Relaxed structures: Fm-3m ErSb(100) on P63/mmc NiSb(10-11)

4 cells of ErSb(100) on 3 of NiSb(10-11), with [01-1] along [1-10-1]; the film is strained by +0.1% and −4.0% in the plane and +0.5% along its normal. The learned potential PET-MAD placed the film on the substrate, for up to three pairs of terminations. DFT then relaxed up to 6 Å on each side of the interface, with the rest of the substrate held and the rest of the film rigid, and the same atoms of each slab alone.

The interface (16 Er, 30 Ni and 46 Sb atoms), relaxed in r2SCAN+rVV10:
92
Lattice="-5.8722 -6.1253 0 5.8722 -6.1253 0 0 0 38.4" pbc="T T F"
Sb -1.961 -6.935 7.131
Sb 1.954 -6.935 7.131
Sb -0.003 -0.81 7.131
Sb -0.002 -9.847 7.588
Ni -3.917 -5.311 7.595
Ni -0.002 -5.311 7.595
Ni 3.913 -5.311 7.595
Sb -1.959 -3.722 7.588
Sb 1.956 -3.722 7.588
Ni -3.92 -7.509 8.807
Ni -0.005 -7.509 8.807
Ni 3.91 -7.509 8.807
Sb -3.916 -5.178 10.033
Sb -0.001 -5.178 10.033
Sb 3.914 -5.178 10.033
Ni -0.002 -9.635 10.213
Ni -1.959 -3.51 10.213
Ni 1.956 -3.51 10.213
Sb -1.96 -7.926 10.415
Sb 1.955 -7.926 10.415
Sb -0.003 -1.801 10.415
Ni -0.001 -11.755 11.652
Ni -1.959 -5.629 11.652
Ni 1.956 -5.629 11.652
Sb 0 -9.442 12.804
Sb -1.957 -3.316 12.804
Sb 1.957 -3.316 12.804
Ni -1.957 -7.754 13.039
Ni 1.957 -7.754 13.039
Ni 0 -1.629 13.039
Sb -3.915 -6.066 13.275
Sb 0 -6.066 13.275
Sb 3.915 -6.066 13.275
Ni -1.957 -9.878 14.451
Ni 1.957 -9.878 14.451
Ni 0 -3.753 14.451
Sb -1.968 -7.591 15.656
Sb 1.958 -7.564 15.651
Sb 0.012 -1.465 15.656
Ni -3.914 -5.879 15.846
Ni -0.032 -5.889 15.873
Ni 3.948 -5.889 15.873
Sb 0.001 -10.302 16.077
Sb -1.958 -4.176 16.076
Sb 1.958 -4.217 16.104
Ni -3.914 -8.019 17.287
Ni -0.01 -8.024 17.273
Ni 3.926 -8.023 17.273
Sb -3.912 -5.692 18.408
Sb -0.065 -5.696 18.509
Sb 3.984 -5.697 18.51
Ni 0.005 -10.128 18.663
Ni -1.96 -4.003 18.659
Ni 1.96 -4.005 18.681
Sb 1.959 -8.552 18.893
Sb -1.977 -8.462 18.984
Sb 0.022 -2.338 18.984
Ni 1.958 -6.235 19.759
Ni -5.717 -6.094 20.076
Ni -2.106 -6.091 20.078
Er 1.965 -4.289 21.7
Sb -0.945 -10.611 21.798
Sb -3.907 -7.303 21.771
Sb -0.996 -4.487 21.801
Er -3.907 -4.292 21.79
Er -0.935 -7.565 22
Sb 1.966 -7.376 21.966
Er -1.005 -1.441 22.004
Er -0.965 -10.515 24.915
Er -3.906 -7.405 24.895
Er -0.976 -4.39 24.916
Sb -3.906 -4.338 24.928
Sb 1.966 -4.333 24.873
Sb -0.975 -7.454 24.997
Er 1.966 -7.413 24.976
Sb -0.966 -1.328 24.998
Sb -0.97 -10.481 27.958
Sb -3.906 -7.419 27.958
Sb 1.966 -7.419 27.958
Sb -0.97 -4.356 27.958
Er -0.97 -7.421 28.057
Er -3.906 -4.359 28.057
Er 1.966 -4.359 28.057
Er -0.97 -1.296 28.057
Er -0.972 -10.484 30.961
Er -3.908 -7.421 30.961
Er 1.964 -7.421 30.961
Er -0.972 -4.359 30.961
Sb -0.971 -7.42 31.269
Sb -3.907 -4.357 31.269
Sb 1.966 -4.357 31.269
Sb -0.971 -1.294 31.269

The strained slab of Fm-3m ErSb(100) alone (16 Er and 16 Sb atoms), relaxed in r2SCAN+rVV10:
32
Lattice="-5.8722 -6.1253 0 5.8722 -6.1253 0 0 0 23.04" pbc="T T F"
Sb -0.971 -10.449 6.776
Sb -3.907 -7.386 6.776
Sb 1.966 -7.386 6.776
Sb -0.971 -4.324 6.776
Er -0.971 -7.386 7.053
Er -3.907 -4.324 7.053
Er 1.966 -4.324 7.053
Er -0.971 -1.261 7.053
Er -0.97 -10.449 9.931
Er -3.906 -7.387 9.931
Er 1.966 -7.387 9.931
Er -0.97 -4.324 9.931
Sb -0.97 -7.387 10.046
Sb -3.906 -4.324 10.046
Sb 1.966 -4.324 10.046
Sb -0.97 -1.261 10.046
Sb -0.971 -10.45 13.021
Sb -3.907 -7.387 13.021
Sb 1.966 -7.387 13.021
Sb -0.97 -4.325 13.021
Er -0.97 -7.39 13.12
Er -3.906 -4.327 13.12
Er 1.966 -4.327 13.12
Er -0.97 -1.264 13.12
Er -0.972 -10.453 16.024
Er -3.908 -7.39 16.024
Er 1.964 -7.39 16.024
Er -0.972 -4.327 16.024
Sb -0.971 -7.388 16.332
Sb -3.907 -4.325 16.332
Sb 1.965 -4.325 16.332
Sb -0.971 -1.263 16.332

The interface (16 Er, 30 Ni and 46 Sb atoms), relaxed in r2SCAN+rVV10:
92
Lattice="-5.8722 -6.1253 0 5.8722 -6.1253 0 0 0 38.4" pbc="T T F"
Ni -1.959 -9.238 6.936
Ni 1.956 -9.238 6.936
Ni -0.002 -3.113 6.936
Sb -1.959 -6.927 7.651
Sb 1.956 -6.927 7.651
Sb -0.001 -0.802 7.651
Ni -3.916 -5.364 8.11
Ni -0.001 -5.364 8.11
Ni 3.914 -5.364 8.11
Sb -0.002 -9.838 8.225
Sb -1.959 -3.713 8.225
Sb 1.956 -3.713 8.225
Ni -3.92 -7.491 9.406
Ni -0.005 -7.491 9.406
Ni 3.91 -7.491 9.406
Sb -3.915 -5.192 10.624
Sb 0 -5.192 10.624
Sb 3.914 -5.192 10.624
Ni 0 -9.617 10.811
Ni -1.958 -3.491 10.811
Ni 1.957 -3.491 10.811
Sb -1.959 -7.927 11.021
Sb 1.956 -7.927 11.021
Sb -0.002 -1.802 11.021
Ni 0 -11.755 12.22
Ni -1.957 -5.63 12.22
Ni 1.957 -5.63 12.22
Sb 0 -9.442 13.396
Sb -1.957 -3.316 13.396
Sb 1.957 -3.316 13.396
Ni -1.957 -7.754 13.631
Ni 1.957 -7.754 13.631
Ni 0 -1.629 13.631
Sb -3.915 -6.066 13.867
Sb 0 -6.066 13.867
Sb 3.915 -6.066 13.867
Ni 1.923 -9.877 15.042
Ni 0.034 -3.752 15.042
Ni -1.957 -9.871 15.057
Sb -1.957 -7.559 16.22
Sb 1.943 -7.569 16.23
Sb 0.015 -1.444 16.23
Ni 3.915 -5.853 16.43
Ni -3.913 -5.878 16.467
Ni -0.001 -5.878 16.467
Sb -1.957 -4.185 16.598
Sb 0.004 -10.361 16.789
Sb 1.954 -4.235 16.789
Ni 3.916 -7.947 17.796
Ni -3.906 -8.038 17.878
Ni -0.007 -8.038 17.878
Sb -3.852 -5.696 19.105
Sb -0.061 -5.696 19.105
Sb 3.916 -5.732 19.094
Ni -1.956 -4.046 19.087
Ni 0.011 -10.231 19.416
Sb -1.957 -8.541 19.434
Ni 1.949 -4.106 19.416
Sb 2.029 -8.524 19.453
Sb -0.07 -2.399 19.453
Er -1.956 -4.081 21.883
Sb 0.926 -10.153 22.03
Er -4.917 -7.067 22.019
Er 1.006 -7.067 22.019
Sb 1.035 -4.028 22.03
Sb -1.956 -7.146 22.11
Er 3.916 -4.136 22.091
Sb 3.917 -7.14 22.183
Er 0.979 -10.185 25.12
Sb -4.887 -7.122 25.144
Er -1.955 -7.14 25.146
Sb 0.976 -7.122 25.144
Sb -1.955 -4.086 25.075
Er 0.983 -4.059 25.12
Sb -1.955 -10.201 25.168
Er 3.917 -7.146 25.153
Sb 0.981 -10.2 28.157
Sb -1.955 -7.137 28.157
Sb 3.917 -7.137 28.157
Sb 0.981 -4.075 28.157
Er -1.955 -10.203 28.256
Er -4.891 -7.14 28.256
Er 0.981 -7.14 28.256
Er -1.955 -4.077 28.256
Er 0.98 -10.203 31.16
Er -1.956 -7.14 31.16
Er 3.916 -7.14 31.16
Er 0.98 -4.077 31.16
Sb -1.955 -10.201 31.468
Sb -4.892 -7.138 31.468
Sb 0.981 -7.138 31.468
Sb -1.955 -4.075 31.468
